Relaxed crystal structures

MgIn2Sb2 (R-3m), relaxed in r2SCAN+rVV10:
{"group": "R-3m", "cell": {"a": 4.378, "c": 26.849}, "sites": [["Mg", "3a", 0, 0, 0], ["In", "6c", 0, 0, 0.4479], ["Sb", "6c", 0, 0, 0.2698]]}

BaCaIn4Bi2Sb2 (R-3m), relaxed in r2SCAN+rVV10:
{"group": "R-3m", "cell": {"a": 4.602, "c": 56.502}, "sites": [["Ba", "3a", 0, 0, 0], ["Ca", "3b", 0, 0, 0.5], ["Bi", "6c", 0, 0, 0.1324], ["In", "6c", 0, 0, 0.2238], ["In", "6c", 0, 0, 0.273], ["Sb", "6c", 0, 0, 0.3733]]}

Na2BaIn4Bi2Sb2 (R-3m), relaxed in r2SCAN+rVV10:
{"group": "R-3m", "cell": {"a": 4.701, "c": 58.623}, "sites": [["Ba", "3a", 0, 0, 0], ["Na", "6c", 0, 0, 0.1834], ["Bi", "6c", 0, 0, 0.1249], ["In", "6c", 0, 0, 0.39], ["In", "6c", 0, 0, 0.4374], ["Sb", "6c", 0, 0, 0.2956]]}
